Relaxed structures from a DFT study of an interstitial O2 molecule in amorphous InGaZnO4

They can include metastable forms and reference structures, such as a clean host or a free molecule. Learned potentials proposed many of the starting structures, and made any amorphous part.

A periodic cell (Ga24In24O98Zn24, net moment 2 μB), relaxed in r2SCAN:
170
Lattice="12.9229 0 0 0 12.9229 0 0 0 12.9229" pbc="T T T"
O 5.786 0.732 0.07
O 9.7 2.989 0.058
O 8.498 8.284 0.056
Ga 6.9 4.964 0.231
Ga 12.738 10.842 0.287
O 1.575 4.017 0.629
In 3.788 0.48 0.663
O 8.668 5.431 0.715
O 11.408 9.709 0.749
O 10.807 0.238 0.812
Ga 9.592 6.975 0.923
O 6.408 10.494 0.936
Ga 3.354 4.158 1.183
In 6.743 8.421 1.207
O 4.667 8.17 1.301
O 3.412 11.129 1.303
O 8.011 0.124 1.416
Ga 0.171 0.773 1.64
O 12.085 2.366 1.653
O 6.825 3.687 1.704
O 8.981 10.596 1.702
O 0.293 11.84 1.691
Zn 6.551 1.325 1.813
Ga 1.818 6.964 1.817
O 2.058 0.913 1.887
In 12.796 4.41 1.905
In 9.136 3.795 1.985
O 3.243 5.846 2.149
Ga 5.158 11.128 2.073
Ga 9.609 0.217 2.231
O 10.447 7.352 2.475
Zn 11.376 8.991 2.514
O 9.01 9.667 2.483
Zn 2.102 11.835 2.544
O 4.992 12.907 2.466
O 2.221 8.568 2.662
O 3.612 3.278 2.797
O 0.388 6.32 2.771
O 7.215 7.305 2.822
O 10.937 4.44 2.927
Ga 4.043 8.482 2.97
O 9.495 1.835 3.222
O 4.909 10.033 3.503
O 10.377 12.064 3.482
O 12.861 0.861 3.617
Ga 6.709 3.734 3.638
O 6.503 1.875 3.747
In 2.036 2.177 3.747
In 11.468 2.46 3.841
Zn 3.807 5.01 3.806
O 0.495 3.561 3.856
O 8.414 4.422 3.909
Zn 11.002 6.191 3.879
O 12.259 9.746 4.011
Zn 1.305 9.377 4.2
Zn 5.048 0.648 4.331
O 5.652 5.01 4.336
Ga 6.323 6.743 4.272
O 1.608 11.289 4.263
O 4.592 7.505 4.407
In 12.367 11.944 4.434
Zn 0.948 6.311 4.702
O 3.221 0.965 4.819
Zn 8.168 1.383 4.755
Zn 9.209 11.354 4.802
O 7.961 9.931 4.855
Zn 5.99 10.251 5.073
O 2.718 5.512 5.351
O 10.281 7.74 5.402
O 12.17 5.723 5.46
O 1.562 7.997 5.54
Zn 9.244 4.048 5.613
O 5.101 12.077 5.607
Ga 8.564 8.407 5.69
Zn 11.399 9.319 5.698
O 11.036 2.967 5.85
O 7.141 7.241 5.84
Zn 12.864 3.931 5.925
Zn 3.411 7.361 5.896
In 2.718 12.22 5.928
O 8.211 12.698 5.895
O 7.814 2.807 6.008
O 10.894 11.417 6.038
O 1.735 3.006 6.294
O 0.593 12.783 6.354
Ga 2.892 4.361 6.777
Zn 10.929 6.368 6.812
O 2.489 10.413 6.886
Zn 6.506 12.048 6.928
O 5.9 9.89 6.991
Zn 1.251 8.991 7.216
O 4.562 3.744 7.261
O 9.679 4.905 7.374
O 12.327 9.539 7.386
O 8.664 8.746 7.524
In 9.426 12.425 7.632
In 0.991 1.588 7.697
Ga 7.674 2.23 7.696
O 4.13 7.761 7.674
Zn 4.112 9.91 7.662
In 12.407 11.651 7.731
O 2.92 0.59 7.828
In 6.564 8.091 7.827
O 6.286 1.017 7.922
O 12.796 3.562 8.043
In 10.855 2.848 8.13
O 9.285 1.493 8.207
O 2.323 5.379 8.235
In 4.435 1.947 8.294
O 12.034 0.889 8.468
O 11.282 7.172 8.48
Zn 5.755 4.624 8.597
In 10.4 9.111 8.639
O 6.866 6.197 8.679
O 7.622 11.794 8.653
Ga 8.503 5.213 8.782
O 7.505 3.616 8.9
Ga 2.985 6.993 8.899
O 10.583 11.242 8.855
O 1.46 8.057 8.984
Zn 0.82 4.642 9.246
O 4.075 10.848 9.356
O 0.841 11.719 9.463
Ga 12.707 7.517 9.57
Ga 6.491 12.912 9.727
In 2.878 12.539 9.8
O 6.324 8.739 9.931
O 4.751 0.763 10.05
O 1.514 1.473 10.032
O 4.699 3.534 9.96
O 10.324 3.701 10.039
Zn 8.098 10.627 10.188
O 9.074 8.962 10.311
O 8.951 5.963 10.403
O 11.922 8.98 10.393
In 12.58 0.423 10.468
O 12.841 5.931 10.492
O 3.8 6.494 10.468
Ga 5.193 10.058 10.563
Zn 0.399 10.248 10.564
O 7.412 1.193 10.757
O 1.895 4.31 10.932
Ga 3.731 4.705 10.945
In 8.777 2.69 11.031
In 7.646 7.457 10.999
O 6.392 11.427 10.995
O 10.59 1.101 11.216
In 10.79 5.366 11.295
In 5.605 2.217 11.53
O 11.955 11.612 11.673
O 7.025 3.743 11.799
O 4.041 9.294 11.789
In 1.724 2.431 11.936
O 9.006 11.193 11.926
O 2.92 12.298 11.903
In 10.326 9.147 11.98
Ga 10.287 12.407 12.094
Ga 0.877 5.431 12.165
O 1.195 9.98 12.333
O 10.791 7.109 12.428
O 0.084 1.301 12.472
O 6.328 6.702 12.519
In 4.095 7.194 12.498
Ga 2.918 10.545 12.536
O 3.652 2.415 12.673
O 12.196 4.654 12.725
O 4.303 4.981 12.693
Zn 7.189 12.02 12.825
Ga 11.214 1.983 12.921
O 1.839 6.862 12.869

A periodic cell (Ga24In24O98Zn24, net moment 2 μB), relaxed in HSE06:
170
Lattice="12.9229 0 0 0 12.9229 0 0 0 12.9229" pbc="T T T"
Ga 11.217 1.971 0.003
O 5.782 0.743 0.072
O 9.694 2.957 0.085
O 8.492 8.277 0.057
Ga 6.936 4.965 0.236
Ga 12.748 10.837 0.262
O 1.564 4.018 0.626
In 3.79 0.475 0.65
O 8.701 5.424 0.714
O 11.42 9.702 0.723
O 10.815 0.232 0.813
Ga 9.599 6.978 0.919
O 6.397 10.473 0.942
Ga 3.334 4.178 1.188
In 6.729 8.402 1.197
O 4.662 8.145 1.291
O 3.405 11.122 1.297
O 8.022 0.105 1.421
Ga 0.168 0.764 1.635
O 12.095 2.358 1.645
O 6.853 3.706 1.704
O 8.985 10.563 1.693
O 0.303 11.838 1.657
Zn 6.555 1.29 1.821
Ga 1.81 6.957 1.822
O 2.057 0.907 1.879
In 12.8 4.393 1.904
In 9.15 3.792 1.991
Ga 5.143 11.108 2.069
Ga 9.619 0.214 2.23
O 3.231 5.846 2.162
O 10.462 7.357 2.463
Zn 11.409 8.986 2.492
O 8.979 9.665 2.477
Zn 2.094 11.834 2.536
O 4.983 12.889 2.453
O 2.225 8.554 2.667
O 3.596 3.286 2.788
O 0.39 6.297 2.775
O 7.196 7.303 2.811
O 10.95 4.422 2.921
Ga 4.046 8.459 2.963
O 9.513 1.822 3.225
O 4.911 10.009 3.494
O 10.371 12.042 3.467
O 12.836 0.837 3.6
Ga 6.725 3.732 3.627
O 6.502 1.874 3.739
In 2.044 2.165 3.714
In 11.477 2.45 3.838
O 0.5 3.524 3.847
Zn 3.819 5.011 3.814
O 8.433 4.394 3.909
Zn 11.035 6.182 3.852
O 12.268 9.743 4.002
Zn 1.315 9.384 4.201
Zn 5.034 0.639 4.319
O 5.67 5.006 4.324
Ga 6.327 6.743 4.271
O 1.592 11.304 4.262
O 4.587 7.482 4.398
In 12.353 11.935 4.423
Zn 0.952 6.313 4.718
O 3.203 0.964 4.813
Zn 8.168 1.392 4.755
Zn 9.214 11.367 4.819
O 7.967 9.942 4.87
Zn 5.99 10.255 5.073
O 2.72 5.5 5.362
O 10.28 7.761 5.413
O 12.17 5.716 5.459
O 1.564 8.004 5.545
Zn 9.254 4.022 5.627
O 5.115 12.079 5.6
Ga 8.566 8.42 5.697
Zn 11.416 9.326 5.697
O 11.041 2.953 5.844
O 7.14 7.262 5.831
Zn 12.848 3.916 5.933
Zn 3.411 7.356 5.896
In 2.69 12.237 5.931
O 8.227 12.71 5.91
O 7.81 2.802 6.015
O 10.916 11.433 6.025
O 1.712 3.014 6.338
O 0.596 12.799 6.376
Ga 2.876 4.36 6.794
Zn 10.917 6.375 6.803
O 2.508 10.427 6.866
Zn 6.511 12.066 6.927
O 5.902 9.887 6.997
Zn 1.26 9.014 7.219
O 4.537 3.736 7.285
O 9.681 4.903 7.387
O 12.336 9.568 7.386
O 8.666 8.745 7.531
In 9.419 12.446 7.644
In 0.986 1.586 7.717
Ga 7.671 2.238 7.703
O 4.107 7.769 7.679
Zn 4.115 9.916 7.674
In 12.4 11.667 7.729
O 2.921 0.605 7.843
In 6.579 8.104 7.828
O 6.285 1.029 7.932
O 12.772 3.555 8.069
O 9.289 1.508 8.197
In 10.849 2.854 8.158
O 2.313 5.388 8.243
In 4.438 1.946 8.307
O 12.036 0.892 8.488
O 11.29 7.203 8.46
Zn 5.748 4.625 8.597
O 6.859 6.205 8.648
In 10.396 9.12 8.638
O 7.626 11.817 8.663
Ga 8.487 5.223 8.775
O 10.572 11.243 8.823
O 7.493 3.632 8.885
Ga 2.972 7.002 8.903
O 1.449 8.064 8.987
Zn 0.808 4.652 9.247
O 4.069 10.846 9.374
O 0.844 11.73 9.456
Ga 12.698 7.528 9.567
Ga 6.495 12.922 9.739
In 2.883 12.542 9.802
O 6.333 8.733 9.939
O 1.516 1.469 10.044
O 4.693 3.539 9.978
O 4.756 0.767 10.051
O 10.303 3.7 10.07
Zn 8.11 10.644 10.196
O 9.079 8.973 10.315
O 8.948 5.981 10.388
O 11.917 8.99 10.388
In 12.592 0.428 10.473
O 12.825 5.943 10.49
O 3.778 6.494 10.473
Zn 0.406 10.249 10.545
Ga 5.201 10.056 10.564
O 7.408 1.218 10.751
O 1.876 4.311 10.938
Ga 3.709 4.705 10.947
In 7.656 7.467 11.007
O 6.396 11.426 10.994
In 8.775 2.691 11.072
O 10.6 1.1 11.225
In 10.785 5.375 11.289
In 5.602 2.222 11.534
O 11.967 11.624 11.663
O 7.027 3.736 11.812
O 4.056 9.29 11.794
In 1.724 2.436 11.935
O 9.021 11.202 11.926
O 2.943 12.29 11.898
In 10.33 9.139 11.971
Ga 10.304 12.406 12.094
Ga 0.863 5.437 12.165
O 1.207 9.987 12.311
O 10.775 7.112 12.412
O 0.088 1.313 12.464
O 6.338 6.686 12.514
In 4.09 7.187 12.49
Ga 2.928 10.541 12.528
O 3.642 2.402 12.661
O 12.185 4.679 12.732
O 4.267 4.99 12.691
Zn 7.19 12 12.838
O 1.829 6.856 12.879

A periodic cell (Ga24In24O98Zn24, charge -1, net moment 1 μB), relaxed in r2SCAN:
170
Lattice="12.9229 0 0 0 12.9229 0 0 0 12.9229" pbc="T T T"
Ga 11.127 1.956 0.011
O 8.499 8.396 0.017
O 5.806 0.729 0.126
O 9.606 2.948 0.086
Ga 6.954 5.131 0.279
Ga 12.722 10.746 0.268
O 8.819 5.547 0.55
O 1.571 4.012 0.639
In 3.788 0.466 0.676
O 11.226 9.848 0.721
O 10.841 0.172 0.891
Ga 9.663 7.151 0.893
O 6.338 10.471 0.911
Ga 3.349 4.195 1.183
O 4.664 8.213 1.291
In 6.78 8.452 1.254
O 3.372 11.135 1.276
O 8.06 12.808 1.458
Ga 0.087 0.699 1.596
O 12.022 2.355 1.642
O 0.34 11.771 1.619
O 6.907 3.837 1.691
Ga 1.729 6.938 1.812
O 2.015 0.889 1.868
Zn 6.615 1.071 1.885
In 9.161 3.944 1.898
In 12.801 4.347 1.906
Ga 5.093 11.056 2.067
O 3.182 5.855 2.199
Ga 9.644 12.829 2.315
O 7.066 6.861 2.5
O 10.35 7.647 2.49
O 4.98 12.833 2.503
O 2.144 8.548 2.621
Zn 10.825 9.557 2.618
Zn 2.072 11.807 2.55
O 3.67 3.285 2.767
O 0.334 6.266 2.803
O 10.947 4.478 2.914
Ga 3.954 8.411 2.932
O 7.932 9.528 3.19
O 10.286 11.416 3.322
O 9.578 1.439 3.394
O 12.711 0.714 3.526
O 4.682 10.02 3.51
In 2.099 2.147 3.649
Ga 6.754 3.69 3.59
O 6.536 1.827 3.708
Zn 11.098 6.287 3.716
In 11.433 2.378 3.831
O 0.504 3.417 3.812
Zn 3.868 4.994 3.814
O 8.495 4.25 3.887
Ga 6.331 6.683 4.126
O 12.219 9.728 4.082
O 7.571 10.373 4.15
Zn 1.238 9.356 4.158
Zn 5.058 0.649 4.343
O 4.604 7.444 4.334
O 1.603 11.274 4.28
O 5.714 4.942 4.379
In 12.394 11.882 4.524
Zn 1.039 6.289 4.717
O 3.231 0.965 4.79
Zn 8.184 1.282 4.798
Zn 9.328 11.185 5.041
Zn 5.669 10.29 5.095
O 10.394 7.237 5.328
O 2.803 5.495 5.371
O 12.396 5.573 5.488
O 1.614 8.004 5.513
Zn 9.339 3.934 5.602
O 7.097 7.444 5.616
Zn 11.388 8.994 5.637
O 5.053 12.117 5.691
O 11.094 2.923 5.843
Zn 0.032 3.795 5.891
Zn 3.446 7.372 5.864
In 2.718 12.246 5.949
O 8.155 12.572 5.899
O 7.85 2.75 6.009
Ga 8.809 7.9 5.969
O 10.941 12.087 6.057
O 9.534 9.596 6.262
O 1.798 2.984 6.356
O 0.689 12.823 6.405
Ga 2.928 4.361 6.813
Zn 11.172 6.091 6.835
O 2.608 10.384 6.82
O 6.005 9.877 6.944
Zn 6.515 12.108 6.962
Zn 1.262 9.071 7.161
O 12.351 9.65 7.214
O 4.581 3.728 7.318
O 9.745 4.817 7.396
O 4.149 7.793 7.647
In 9.453 12.549 7.618
Ga 7.687 2.343 7.744
Zn 4.192 9.954 7.688
In 12.355 11.72 7.711
In 1.005 1.592 7.762
O 8.669 7.553 7.814
In 6.439 8.005 7.787
O 2.949 0.592 7.864
O 6.311 1.1 7.966
O 12.815 3.551 8.084
In 10.856 2.914 8.217
O 2.339 5.407 8.247
O 9.281 1.572 8.274
O 11.422 7.244 8.311
In 4.432 1.949 8.352
In 10.327 9.083 8.431
O 12.029 0.91 8.524
Ga 8.484 5.611 8.576
Zn 5.766 4.533 8.727
O 6.651 6.172 8.689
O 7.625 11.887 8.666
O 10.512 11.198 8.783
O 7.621 3.762 8.913
Ga 2.988 7.033 8.881
O 1.486 8.123 8.942
Zn 0.816 4.68 9.249
O 4.139 10.9 9.349
O 0.853 11.746 9.434
Ga 12.73 7.57 9.528
Ga 6.514 0.072 9.771
In 2.888 12.553 9.815
O 6.307 8.767 9.878
O 4.658 3.522 10.037
O 4.761 0.781 10.112
O 1.53 1.485 10.068
Zn 8.175 10.731 10.138
O 10.466 3.686 10.203
O 9.068 9.026 10.18
O 8.937 6.018 10.34
O 11.902 9.026 10.291
In 12.586 0.436 10.505
O 12.836 5.99 10.472
O 3.762 6.536 10.47
Zn 0.39 10.271 10.509
Ga 5.236 10.101 10.572
O 7.396 1.329 10.776
In 8.683 2.925 10.969
O 1.865 4.328 10.95
Ga 3.694 4.75 10.956
In 7.659 7.535 10.972
O 6.439 11.463 11.008
O 10.606 1.061 11.275
In 10.756 5.449 11.325
In 5.611 2.269 11.634
O 11.982 11.591 11.651
O 6.965 3.883 11.832
O 4.041 9.331 11.759
In 10.325 9.235 11.862
O 9.031 11.194 11.909
O 2.899 12.3 11.904
In 1.717 2.442 11.971
Ga 0.842 5.475 12.15
Ga 10.333 12.375 12.152
O 1.179 9.916 12.282
O 10.836 7.236 12.372
O 0.075 1.302 12.503
O 6.329 6.795 12.482
In 4.104 7.246 12.486
Ga 2.88 10.543 12.514
O 3.652 2.421 12.718
O 4.257 5.045 12.7
O 12.175 4.754 12.768
Zn 7.232 11.919 12.834
O 1.819 6.873 12.877

A periodic cell (Ga24In24O98Zn24, charge -1, net moment 1 μB), relaxed in HSE06:
170
Lattice="12.9229 0 0 0 12.9229 0 0 0 12.9229" pbc="T T T"
Ga 11.119 1.953 0.017
O 8.486 8.403 0.014
O 5.789 0.741 0.126
O 9.6 2.945 0.098
Ga 12.744 10.738 0.25
Ga 6.96 5.136 0.275
O 8.82 5.555 0.547
O 1.557 4.015 0.644
In 3.782 0.464 0.663
O 11.25 9.839 0.695
O 10.844 0.171 0.896
Ga 9.653 7.163 0.885
O 6.327 10.459 0.918
Ga 3.325 4.222 1.191
In 6.766 8.448 1.245
O 4.66 8.19 1.285
O 3.368 11.135 1.269
O 8.067 12.799 1.454
Ga 0.078 0.694 1.588
O 12.018 2.355 1.639
O 0.35 11.773 1.589
O 6.924 3.864 1.69
Ga 1.719 6.937 1.817
O 2.012 0.887 1.862
Zn 6.612 1.044 1.884
In 9.166 3.965 1.892
In 12.794 4.341 1.907
Ga 5.079 11.049 2.065
O 3.17 5.861 2.213
Ga 9.647 12.819 2.317
O 7.075 6.891 2.504
O 10.357 7.658 2.469
Zn 2.062 11.813 2.543
O 4.968 12.825 2.494
O 2.147 8.539 2.626
Zn 10.849 9.567 2.602
O 3.654 3.298 2.759
O 0.335 6.252 2.809
O 10.949 4.481 2.903
Ga 3.956 8.396 2.927
O 7.897 9.556 3.204
O 10.272 11.401 3.315
O 9.588 1.412 3.405
O 12.679 0.689 3.506
O 4.682 10.005 3.5
In 2.106 2.145 3.617
Ga 6.766 3.687 3.577
O 6.53 1.829 3.7
Zn 11.103 6.298 3.697
In 11.431 2.362 3.82
O 0.501 3.383 3.8
Zn 3.879 4.997 3.822
O 8.51 4.213 3.878
Ga 6.341 6.691 4.124
O 12.225 9.744 4.088
Zn 1.244 9.365 4.157
O 7.561 10.373 4.164
Zn 5.038 0.652 4.333
O 4.609 7.435 4.33
O 1.601 11.289 4.281
O 5.733 4.947 4.356
In 12.405 11.886 4.544
Zn 1.042 6.287 4.736
O 3.21 0.973 4.788
Zn 8.182 1.29 4.796
Zn 9.335 11.184 5.043
Zn 5.656 10.306 5.095
O 10.403 7.236 5.322
O 2.81 5.48 5.383
O 12.415 5.565 5.518
O 1.624 8.01 5.512
Zn 9.345 3.911 5.61
O 7.116 7.445 5.607
Zn 11.401 9.003 5.645
O 5.055 12.13 5.693
O 11.096 2.911 5.822
Zn 0.017 3.774 5.889
Zn 3.452 7.36 5.864
O 8.172 12.575 5.905
O 7.848 2.745 6.019
Ga 8.821 7.899 5.969
In 2.706 12.261 5.954
O 10.954 12.084 6.062
O 9.55 9.589 6.259
O 1.771 2.985 6.401
O 0.688 12.824 6.423
Ga 2.914 4.351 6.828
Zn 11.164 6.092 6.836
O 2.623 10.403 6.812
O 5.995 9.865 6.945
Zn 6.525 12.129 6.957
Zn 1.278 9.084 7.16
O 12.371 9.671 7.215
O 4.557 3.704 7.331
O 9.745 4.812 7.409
In 9.463 12.557 7.61
O 4.137 7.792 7.653
Zn 4.19 9.954 7.702
In 12.355 11.724 7.722
In 0.996 1.585 7.784
Ga 7.692 2.343 7.753
O 8.669 7.566 7.811
In 6.444 8.006 7.778
O 2.944 0.599 7.88
O 6.313 1.109 7.973
O 12.79 3.529 8.122
O 9.295 1.574 8.252
In 10.845 2.921 8.252
O 2.336 5.405 8.257
O 11.424 7.274 8.294
In 4.435 1.936 8.358
In 10.317 9.085 8.424
O 12.036 0.893 8.546
Ga 8.471 5.61 8.572
O 6.645 6.151 8.599
Zn 5.761 4.517 8.719
O 7.637 11.91 8.668
O 10.498 11.191 8.762
O 7.619 3.757 8.919
Ga 2.982 7.031 8.884
O 1.48 8.116 8.941
Zn 0.81 4.682 9.251
O 4.139 10.893 9.368
O 0.864 11.749 9.436
Ga 12.721 7.577 9.522
Ga 6.524 0.077 9.779
In 2.894 12.55 9.817
O 6.311 8.741 9.879
O 4.65 3.525 10.048
O 4.769 0.777 10.106
O 1.53 1.479 10.085
Zn 8.214 10.762 10.135
O 10.427 3.695 10.225
O 9.077 9.039 10.181
O 8.919 6.035 10.334
O 11.908 9.03 10.296
In 12.604 0.436 10.517
O 12.818 5.997 10.466
O 3.746 6.53 10.476
Zn 0.406 10.266 10.501
Ga 5.256 10.092 10.567
O 7.39 1.346 10.778
In 8.656 2.943 10.997
O 1.849 4.331 10.962
Ga 3.679 4.746 10.963
In 7.675 7.557 10.987
O 6.459 11.453 11.001
O 10.629 1.057 11.287
In 10.747 5.456 11.321
In 5.596 2.265 11.632
O 12.004 11.599 11.648
O 6.946 3.876 11.845
O 4.068 9.328 11.765
In 10.335 9.235 11.852
O 9.061 11.197 11.909
O 2.924 12.29 11.897
In 1.709 2.451 11.975
Ga 0.827 5.485 12.15
Ga 10.361 12.373 12.157
O 1.202 9.918 12.269
O 10.805 7.238 12.352
O 0.079 1.314 12.509
O 6.333 6.79 12.474
In 4.108 7.243 12.477
Ga 2.901 10.539 12.506
O 3.635 2.409 12.702
O 4.232 5.051 12.703
O 12.165 4.779 12.773
Zn 7.247 11.888 12.841
O 1.808 6.868 12.886

A periodic cell (Ga24In24O98Zn24, charge -2), relaxed in r2SCAN:
170
Lattice="12.9229 0 0 0 12.9229 0 0 0 12.9229" pbc="T T T"
O 5.816 0.73 0.105
Ga 11.241 1.976 0.055
O 8.521 8.374 0.078
O 9.684 2.907 0.155
Ga 7.009 5.104 0.29
Ga 12.817 10.739 0.282
O 8.882 5.486 0.558
In 3.828 0.435 0.706
O 1.587 4.012 0.653
O 11.334 9.824 0.738
O 10.951 0.181 0.919
O 6.32 10.519 0.864
Ga 9.658 7.114 0.951
Ga 3.368 4.21 1.185
O 8.112 0.078 1.305
O 4.712 8.214 1.304
O 3.504 11.203 1.265
In 6.841 8.528 1.366
O 0.445 11.749 1.638
Ga 0.145 0.666 1.657
O 12.108 2.354 1.69
O 6.941 3.791 1.701
Ga 1.72 6.945 1.788
O 2.054 0.898 1.911
Zn 6.63 1.177 1.86
In 12.821 4.358 1.946
In 9.182 3.895 1.957
O 3.181 5.877 2.183
Ga 9.644 12.903 2.247
Ga 5.305 11.101 2.252
O 7.079 6.754 2.432
O 10.337 7.673 2.535
O 5.049 12.901 2.535
O 2.096 8.57 2.572
Zn 10.843 9.594 2.615
Zn 2.193 11.718 2.578
O 3.691 3.321 2.777
O 0.344 6.272 2.813
Ga 3.915 8.492 2.896
O 10.962 4.497 2.951
O 10.066 11.379 3.163
O 9.583 1.508 3.348
O 7.209 9.268 3.387
O 4.325 10.166 3.541
O 12.683 0.698 3.553
Ga 6.739 3.748 3.602
O 6.521 1.888 3.721
In 2.133 2.178 3.656
O 6.903 10.719 3.667
Zn 3.865 5.05 3.808
Zn 11.066 6.319 3.793
In 11.457 2.388 3.862
O 0.52 3.428 3.857
O 8.495 4.26 3.924
Ga 6.347 6.759 4.084
Zn 1.216 9.37 4.137
O 12.217 9.831 4.069
O 4.611 7.53 4.3
O 1.632 11.289 4.315
Zn 5.052 0.69 4.37
O 5.699 5.006 4.362
Zn 8.683 11.129 4.486
In 12.481 11.923 4.637
Zn 1.008 6.31 4.74
O 3.231 1.018 4.845
Zn 8.169 1.339 4.755
Zn 5.479 10.257 5.063
O 2.796 5.526 5.376
O 10.381 7.339 5.385
O 12.355 5.602 5.518
O 1.612 8.029 5.503
Zn 9.322 3.95 5.645
Zn 11.209 9.254 5.601
O 7.121 7.293 5.661
O 9.331 9.82 5.713
O 4.963 12.135 5.716
O 8.033 12.559 5.733
Zn 3.463 7.406 5.839
Ga 8.742 8.089 5.836
O 11.092 2.922 5.868
Zn 0.01 3.829 5.945
O 7.854 2.742 6.041
In 2.747 12.241 5.98
O 11.04 12.128 6.113
O 1.783 3.014 6.391
O 0.727 12.819 6.461
Ga 2.924 4.384 6.813
Zn 11.095 6.17 6.849
O 5.94 9.84 6.876
O 2.541 10.39 6.915
Zn 6.453 12.019 6.923
Zn 1.178 9.064 7.149
O 12.252 9.647 7.235
O 4.575 3.732 7.303
O 9.743 4.798 7.432
In 9.381 12.351 7.363
O 4.159 7.756 7.645
Ga 7.726 2.215 7.748
O 8.694 8.039 7.71
Zn 4.155 9.885 7.7
In 1.041 1.595 7.79
In 6.525 8.004 7.766
In 12.332 11.737 7.783
O 2.976 0.598 7.884
O 6.3 1.04 7.944
O 12.794 3.52 8.118
O 9.319 1.395 8.162
In 10.859 2.789 8.217
O 2.326 5.401 8.264
In 4.461 1.955 8.354
O 11.413 7.177 8.414
O 12.085 0.894 8.594
Zn 5.777 4.548 8.649
O 6.813 6.11 8.573
In 10.373 9.025 8.558
O 7.606 11.814 8.577
Ga 8.503 5.281 8.735
O 10.396 11.147 8.768
O 7.582 3.609 8.947
Ga 2.985 7.031 8.882
O 1.47 8.111 8.949
Zn 0.812 4.652 9.267
O 4.221 10.9 9.331
O 0.875 11.715 9.452
Ga 12.745 7.525 9.593
Ga 6.523 0.007 9.722
In 2.933 12.525 9.809
O 6.285 8.663 9.858
O 4.702 3.544 10.025
O 4.795 0.776 10.108
O 1.585 1.474 10.086
Zn 8.371 10.826 10.101
O 10.371 3.674 10.159
O 9.089 9.024 10.29
O 8.968 6.03 10.355
O 11.943 9.007 10.35
O 12.836 5.938 10.516
O 3.774 6.537 10.467
Ga 5.311 10.066 10.548
Zn 0.47 10.227 10.537
In 12.667 0.423 10.554
O 7.43 1.227 10.762
Ga 3.714 4.753 10.95
O 1.892 4.301 10.954
In 7.687 7.549 11.001
O 6.523 11.421 10.962
In 8.771 2.728 11.103
O 10.644 1.084 11.316
In 10.733 5.398 11.382
In 5.643 2.248 11.602
O 4.096 9.322 11.738
O 12.049 11.6 11.679
O 7.053 3.8 11.871
In 10.349 9.207 11.948
O 9.106 11.208 11.935
O 2.92 12.301 11.888
In 1.784 2.423 11.991
Ga 0.852 5.421 12.173
Ga 10.403 12.384 12.194
O 1.274 9.912 12.298
O 6.367 6.726 12.442
O 10.853 7.192 12.434
O 0.134 1.306 12.523
In 4.186 7.246 12.489
Ga 2.985 10.554 12.541
O 3.698 2.417 12.745
O 4.269 5.045 12.694
O 12.178 4.655 12.767
Zn 7.212 11.968 12.807
O 1.803 6.85 12.861
